Relaxed structures: Im-3m K(111) on R-3 SbI3(0001)

1 cell of K(111) on 1 of SbI3(0001), with [01-1] along [1-210]; the film is strained by −0.9% and −0.9% in the plane and +0.5% along its normal. The learned potential PET-MAD placed the film on the substrate, for up to three pairs of terminations. DFT then relaxed up to 6 Å on each side of the interface, with the rest of the substrate held and the rest of the film rigid, and the same atoms of each slab alone.

The interface (I18K8Sb6), relaxed in r2SCAN+rVV10:
32
Lattice="7.4315 0 0 -3.7157 6.4359 0 0 0 43.2" pbc="T T F"
I 1.218 2.159 7.267
I -2.451 4.308 7.266
I 1.245 6.409 7.267
Sb 0.005 0.001 9.048
Sb 0.004 4.295 9.009
I -1.205 2.13 10.793
I 2.479 4.321 10.791
I -1.262 6.42 10.797
I 4.919 0.023 14.132
I 1.276 2.164 14.132
I 4.952 4.249 14.132
Sb 3.716 2.145 15.875
Sb 0 4.291 15.936
I -1.237 2.187 17.678
I 2.44 4.271 17.678
I -1.203 6.413 17.678
I 1.103 2.417 20.97
I -2.301 4.524 20.986
I 1.324 6.393 20.978
Sb 4.431 2.396 22.597
Sb -0.387 0.957 22.759
I 2.737 0.243 24.731
I 2.821 4.359 24.743
I -0.953 2.337 27.085
K 0.809 5.353 27.073
K -2.934 5.755 27.203
K 2.992 2.291 27.424
K -0.731 3.175 30.411
K 2.994 5.444 31.572
K 2.994 1.151 33.314
K -0.722 3.295 34.645
K 2.993 5.445 36.008

The strained slab of Im-3m K(111) alone (K8), relaxed in r2SCAN+rVV10:
8
Lattice="7.4315 0 0 -3.7157 6.4359 0 0 0 24" pbc="T T F"
K 0.021 4.252 6.888
K 3.732 6.392 8.19
K 3.735 2.101 9.582
K 0.021 4.249 11.306
K -3.69 6.399 12.676
K 3.742 2.106 14.418
K 0.025 4.249 15.749
K -3.69 6.4 17.111
